Relaxed structures: Pm-3m TiRu(100) on I4/mcm Co2B(110)

5 cells of TiRu(100) on 3 of Co2B(110), with [011] along [001]; the film is strained by −2.1% and −3.8% in the plane and +1.3% along its normal. The learned potential PET-MAD placed the film on the substrate, for up to three pairs of terminations. DFT then relaxed up to 6 Å on each side of the interface, with the rest of the substrate held and the rest of the film rigid, and the same atoms of each slab alone.

The interface (24 B, 48 Co, 20 Ru and 20 Ti atoms), relaxed in r2SCAN+rVV10:
112
Lattice="2.2117 3.6217 0 -10.002 3.6217 0 0 0 38.4" pbc="T T F"
Co -3.449 2.106 6.656
Co 0.622 2.106 6.656
Co -5.447 3.326 6.656
Co -1.376 3.326 6.656
Co -5.309 5.728 6.656
Co -7.307 6.948 6.656
Co -1.483 0.905 7.827
Co -7.414 4.527 7.827
Co -3.342 4.527 7.827
B 0.553 0.905 8.393
B -6.484 2.716 8.393
B -2.413 2.716 8.393
B 1.659 2.716 8.393
B -5.378 4.527 8.393
B -1.307 4.527 8.393
Co -4.448 2.716 8.96
Co -0.377 2.716 8.96
Co -6.308 6.338 8.96
Co -0.484 0.295 10.131
Co -2.482 1.516 10.131
Co -6.414 3.917 10.131
Co -2.343 3.917 10.131
Co -8.412 5.137 10.131
Co -4.341 5.137 10.131
Co -4.448 2.716 11.301
Co -0.377 2.716 11.301
Co -6.308 6.338 11.301
B 0.553 0.905 11.868
B -6.484 2.716 11.868
B -2.413 2.716 11.868
B 1.659 2.716 11.868
B -5.378 4.527 11.868
B -1.307 4.527 11.868
Co -1.483 0.905 12.435
Co -7.414 4.527 12.435
Co -3.342 4.527 12.435
Co -3.449 2.106 13.605
Co 0.622 2.106 13.605
Co -5.447 3.326 13.605
Co -1.376 3.326 13.605
Co -5.309 5.728 13.605
Co -7.307 6.948 13.605
Co -1.486 0.908 14.768
Co -7.411 4.525 14.768
Co -3.343 4.527 14.775
B 1.658 2.716 15.35
B 0.552 0.905 15.351
B -6.478 2.726 15.354
B -2.419 2.707 15.354
B -5.385 4.517 15.354
B -1.301 4.537 15.354
Co -0.38 2.718 15.888
Co -6.305 6.336 15.888
Co -4.448 2.716 15.956
Co -0.48 0.292 17.075
Co -2.477 1.512 17.122
Co -6.421 3.92 17.122
Co -2.332 3.91 17.061
Co -8.418 5.14 17.075
Co -4.354 5.144 17.062
Co -0.367 2.71 18.234
Co -6.32 6.344 18.235
Co -4.449 2.716 18.32
B 0.551 0.905 18.825
B -6.554 2.692 18.844
B -2.344 2.74 18.844
B 1.657 2.717 18.826
B -1.297 4.454 18.842
B -5.39 4.599 18.843
Co -3.343 4.527 19.303
Co -1.415 0.863 19.444
Co -7.485 4.569 19.443
Ti 0.143 2.398 20.838
Ti -6.836 6.657 20.838
Ti -2.894 1.765 21.008
Ti -6.012 3.668 21.009
Ti -3.347 4.527 21.38
Ru -0.916 0.557 22.437
Ru -7.99 4.876 22.437
Ru -1.553 3.432 22.668
Ru -5.141 5.624 22.669
Ru -4.453 2.716 22.811
Ti 0.236 2.34 24.075
Ti -6.93 6.716 24.075
Ti -2.64 1.608 24.2
Ti -6.266 3.826 24.201
Ti -3.347 4.527 24.313
Ru -0.88 0.535 25.685
Ru -1.546 3.427 25.743
Ru -8.026 4.898 25.685
Ru -5.148 5.628 25.743
Ru -4.453 2.717 25.78
Ti -2.674 1.63 27.312
Ti 0.211 2.355 27.312
Ti -6.232 3.803 27.312
Ti -3.347 4.528 27.312
Ti -6.906 6.701 27.312
Ru -0.894 0.543 28.801
Ru -4.453 2.716 28.801
Ru -1.567 3.44 28.801
Ru -8.011 4.889 28.801
Ru -5.126 5.614 28.801
Ti -2.675 1.628 30.446
Ti 0.211 2.353 30.446
Ti -6.233 3.801 30.446
Ti -3.348 4.526 30.446
Ti -6.906 6.699 30.446
Ru -0.895 0.542 31.735
Ru -4.453 2.715 31.735
Ru -1.568 3.439 31.735
Ru -8.012 4.888 31.735
Ru -5.127 5.613 31.735

The strained slab of Pm-3m TiRu(100) alone (20 Ru and 20 Ti atoms), relaxed in r2SCAN+rVV10:
40
Lattice="2.2117 3.6217 0 -10.002 3.6217 0 0 0 24" pbc="T T F"
Ti -2.674 1.631 6.692
Ti 0.211 2.355 6.692
Ti -6.232 3.804 6.692
Ti -3.347 4.528 6.692
Ti -6.906 6.702 6.692
Ru -0.895 0.545 8.137
Ru -4.453 2.718 8.137
Ru -1.568 3.442 8.137
Ru -8.011 4.891 8.137
Ru -5.127 5.615 8.137
Ti -2.674 1.632 9.756
Ti 0.211 2.356 9.756
Ti -6.232 3.805 9.756
Ti -3.347 4.529 9.756
Ti -6.906 6.702 9.756
Ru -0.895 0.545 11.285
Ru -4.453 2.718 11.285
Ru -1.568 3.442 11.285
Ru -8.012 4.891 11.285
Ru -5.127 5.615 11.285
Ti -2.674 1.632 12.874
Ti 0.211 2.356 12.874
Ti -6.232 3.805 12.874
Ti -3.347 4.529 12.874
Ti -6.906 6.702 12.874
Ru -0.894 0.544 14.363
Ru -4.453 2.717 14.363
Ru -1.567 3.442 14.363
Ru -8.011 4.89 14.363
Ru -5.126 5.615 14.363
Ti -2.675 1.63 16.008
Ti 0.21 2.354 16.008
Ti -6.233 3.803 16.008
Ti -3.348 4.527 16.008
Ti -6.907 6.7 16.008
Ru -0.895 0.543 17.297
Ru -4.453 2.716 17.297
Ru -1.568 3.441 17.297
Ru -8.012 4.89 17.297
Ru -5.127 5.614 17.297

The interface (24 B, 48 Co, 20 Ru and 20 Ti atoms), relaxed in r2SCAN+rVV10:
112
Lattice="2.2117 3.6217 0 -10.002 3.6217 0 0 0 38.4" pbc="T T F"
Co -4.448 2.716 6.529
Co -0.377 2.716 6.529
Co -6.308 6.338 6.529
B 0.553 0.905 7.096
B -6.484 2.716 7.096
B -2.413 2.716 7.096
B 1.659 2.716 7.096
B -5.378 4.527 7.096
B -1.307 4.527 7.096
Co -1.483 0.905 7.663
Co -7.414 4.527 7.663
Co -3.342 4.527 7.663
Co -3.449 2.106 8.833
Co 0.622 2.106 8.833
Co -5.447 3.326 8.833
Co -1.376 3.326 8.833
Co -5.309 5.728 8.833
Co -7.307 6.948 8.833
Co -1.483 0.905 10.004
Co -7.414 4.527 10.004
Co -3.342 4.527 10.004
B 0.553 0.905 10.571
B -6.484 2.716 10.571
B -2.413 2.716 10.571
B 1.659 2.716 10.571
B -5.378 4.527 10.571
B -1.307 4.527 10.571
Co -4.448 2.716 11.137
Co -0.377 2.716 11.137
Co -6.308 6.338 11.137
Co -0.484 0.295 12.308
Co -2.482 1.516 12.308
Co -6.414 3.917 12.308
Co -2.343 3.917 12.308
Co -8.412 5.137 12.308
Co -4.341 5.137 12.308
Co -4.448 2.716 13.479
Co -0.377 2.716 13.479
Co -6.308 6.338 13.479
B 0.553 0.905 14.045
B -6.484 2.716 14.045
B -2.413 2.716 14.045
B 1.659 2.716 14.045
B -5.378 4.527 14.045
B -1.307 4.527 14.045
Co -1.476 0.906 14.612
Co -7.413 4.527 14.636
Co -3.349 4.527 14.614
Co -3.453 2.109 15.78
Co 0.641 2.133 15.799
Co -5.47 3.297 15.802
Co -1.377 3.322 15.783
Co -5.329 5.701 15.818
Co -7.289 6.973 15.815
Co -1.468 0.949 16.932
Co -3.367 4.479 16.935
Co -7.413 4.523 16.992
B -2.418 2.707 17.521
B 1.682 2.78 17.541
B -1.306 4.529 17.473
B -9.368 4.61 17.548
B -6.513 2.646 17.55
B -5.459 4.445 17.557
Co -4.5 2.668 18.162
Co -0.336 2.757 18.156
Co -6.307 6.332 18.201
Co -0.444 0.505 19.181
Co -2.53 1.501 19.202
Co -2.306 3.921 19.181
Co -4.392 4.896 19.21
Co -8.278 5.357 19.329
Co -6.565 3.677 19.352
Ti -5.162 2.16 20.934
Ti 0.364 3.316 20.95
Ti -8.955 4.072 21.115
Ti -5.888 5.037 21.108
Ti -2.397 2.737 21.245
Ru -0.642 1.621 22.711
Ru -7.045 3.131 22.663
Ru -4.175 3.861 22.691
Ru -1.302 4.551 22.701
Ru -7.775 5.97 22.674
Ti -5.294 2.025 24.213
Ti 0.473 3.453 24.223
Ti -8.858 4.178 24.237
Ti -5.963 4.918 24.232
Ti -2.411 2.739 24.271
Ru -0.633 1.643 25.797
Ru -7.073 3.102 25.781
Ru -4.19 3.831 25.791
Ru -1.306 4.548 25.792
Ru -7.749 5.992 25.784
Ti -5.296 2.012 27.367
Ti -2.411 2.736 27.367
Ti 0.474 3.461 27.367
Ti -8.855 4.185 27.367
Ti -5.97 4.91 27.367
Ru -0.631 1.649 28.856
Ru -7.075 3.098 28.856
Ru -4.19 3.822 28.856
Ru -1.305 4.547 28.856
Ru -7.748 5.995 28.856
Ti -5.297 2.01 30.501
Ti -2.412 2.735 30.501
Ti 0.473 3.459 30.501
Ti -8.855 4.183 30.501
Ti -5.97 4.907 30.501
Ru -0.632 1.648 31.79
Ru -7.076 3.097 31.79
Ru -4.191 3.821 31.79
Ru -1.306 4.546 31.79
Ru -7.749 5.994 31.79

The interface (24 B, 48 Co, 20 Ru and 20 Ti atoms), relaxed in r2SCAN+rVV10:
112
Lattice="2.2117 3.6217 0 -10.002 3.6217 0 0 0 38.4" pbc="T T F"
Co -4.448 2.716 6.506
Co -0.377 2.716 6.506
Co -6.308 6.338 6.506
B 0.553 0.905 7.073
B -6.484 2.716 7.073
B -2.413 2.716 7.073
B 1.659 2.716 7.073
B -5.378 4.527 7.073
B -1.307 4.527 7.073
Co -1.483 0.905 7.639
Co -7.414 4.527 7.639
Co -3.342 4.527 7.639
Co -3.449 2.106 8.81
Co 0.622 2.106 8.81
Co -5.447 3.326 8.81
Co -1.376 3.326 8.81
Co -5.309 5.728 8.81
Co -7.307 6.948 8.81
Co -1.483 0.905 9.981
Co -7.414 4.527 9.981
Co -3.342 4.527 9.981
B 0.553 0.905 10.547
B -6.484 2.716 10.547
B -2.413 2.716 10.547
B 1.659 2.716 10.547
B -5.378 4.527 10.547
B -1.307 4.527 10.547
Co -4.448 2.716 11.114
Co -0.377 2.716 11.114
Co -6.308 6.338 11.114
Co -0.484 0.295 12.285
Co -2.482 1.516 12.285
Co -6.414 3.917 12.285
Co -2.343 3.917 12.285
Co -8.412 5.137 12.285
Co -4.341 5.137 12.285
Co -4.448 2.716 13.455
Co -0.377 2.716 13.455
Co -6.308 6.338 13.455
B 0.553 0.905 14.022
B -6.484 2.716 14.022
B -2.413 2.716 14.022
B 1.659 2.716 14.022
B -5.378 4.527 14.022
B -1.307 4.527 14.022
Co -1.485 0.902 14.596
Co -7.412 4.529 14.597
Co -3.342 4.528 14.598
Co -3.454 2.084 15.775
Co 0.624 2.099 15.766
Co -1.39 3.312 15.765
Co -5.434 3.355 15.768
Co -5.29 5.754 15.767
Co -7.318 6.941 15.772
Co -1.509 0.867 16.929
Co -3.339 4.544 16.941
Co -7.389 4.555 16.94
B 0.541 0.904 17.447
B -2.41 2.69 17.453
B -6.465 2.775 17.456
B -1.354 4.474 17.487
B -5.325 4.577 17.468
B -8.354 6.31 17.491
Co -4.439 2.739 18.242
Co -6.269 6.378 18.242
Co -0.415 2.664 18.263
Co -0.499 0.258 19.185
Co -2.551 1.387 19.189
Co -2.432 3.766 19.208
Co -6.292 4.113 19.207
Co -8.464 5.064 19.195
Co -4.228 5.346 19.215
Ru -1.001 1.95 21.073
Ru -7.581 3.302 21.121
Ru -4.613 3.969 21.165
Ru -1.729 4.87 21.222
Ru -8.141 6.256 21.248
Ti 0.07 3.752 22.532
Ti -5.758 2.242 22.565
Ti -2.798 3.002 22.578
Ti -9.277 4.452 22.586
Ti -6.392 5.114 22.552
Ru -1.043 1.915 24.193
Ru -7.504 3.339 24.195
Ru -4.613 4.064 24.2
Ru -1.724 4.805 24.208
Ru -8.166 6.249 24.214
Ti -5.717 2.26 25.708
Ti -2.829 2.99 25.712
Ti 0.057 3.715 25.702
Ti -9.274 4.438 25.714
Ti -6.392 5.158 25.706
Ru -1.051 1.901 27.288
Ru -7.495 3.35 27.288
Ru -4.61 4.074 27.288
Ru -1.725 4.799 27.288
Ru -8.168 6.247 27.288
Ti -5.716 2.266 28.829
Ti -2.83 2.99 28.829
Ti 0.055 3.714 28.829
Ti -9.274 4.439 28.829
Ti -6.389 5.163 28.829
Ru -1.053 1.899 30.412
Ru -7.496 3.348 30.412
Ru -4.611 4.073 30.412
Ru -1.726 4.797 30.412
Ru -8.17 6.246 30.412
Ti -5.718 2.266 31.903
Ti -2.833 2.99 31.903
Ti 0.052 3.715 31.903
Ti -9.277 4.439 31.903
Ti -6.391 5.163 31.903

The strained slab of Pm-3m TiRu(100) alone (20 Ru and 20 Ti atoms), relaxed in r2SCAN+rVV10:
40
Lattice="2.2117 3.6217 0 -10.002 3.6217 0 0 0 24" pbc="T T F"
Ru -1.053 1.902 6.643
Ru -7.496 3.351 6.643
Ru -4.611 4.075 6.643
Ru -1.726 4.799 6.643
Ru -8.17 6.248 6.643
Ti -5.717 2.264 7.962
Ti -2.832 2.989 7.962
Ti 0.053 3.713 7.962
Ti -9.275 4.438 7.962
Ti -6.391 5.162 7.962
Ru -1.053 1.902 9.611
Ru -7.496 3.351 9.611
Ru -4.611 4.075 9.611
Ru -1.726 4.8 9.611
Ru -8.17 6.249 9.611
Ti -5.717 2.265 11.105
Ti -2.832 2.989 11.105
Ti 0.053 3.714 11.105
Ti -9.275 4.438 11.105
Ti -6.39 5.162 11.105
Ru -1.053 1.903 12.687
Ru -7.496 3.351 12.687
Ru -4.611 4.076 12.687
Ru -1.726 4.8 12.687
Ru -8.169 6.249 12.687
Ti -5.717 2.267 14.228
Ti -2.832 2.991 14.228
Ti 0.053 3.716 14.228
Ti -9.275 4.44 14.228
Ti -6.39 5.164 14.228
Ru -1.054 1.901 15.81
Ru -7.497 3.349 15.81
Ru -4.612 4.074 15.81
Ru -1.727 4.798 15.81
Ru -8.171 6.247 15.81
Ti -5.719 2.267 17.302
Ti -2.834 2.991 17.302
Ti 0.051 3.716 17.302
Ti -9.278 4.44 17.302
Ti -6.393 5.165 17.302
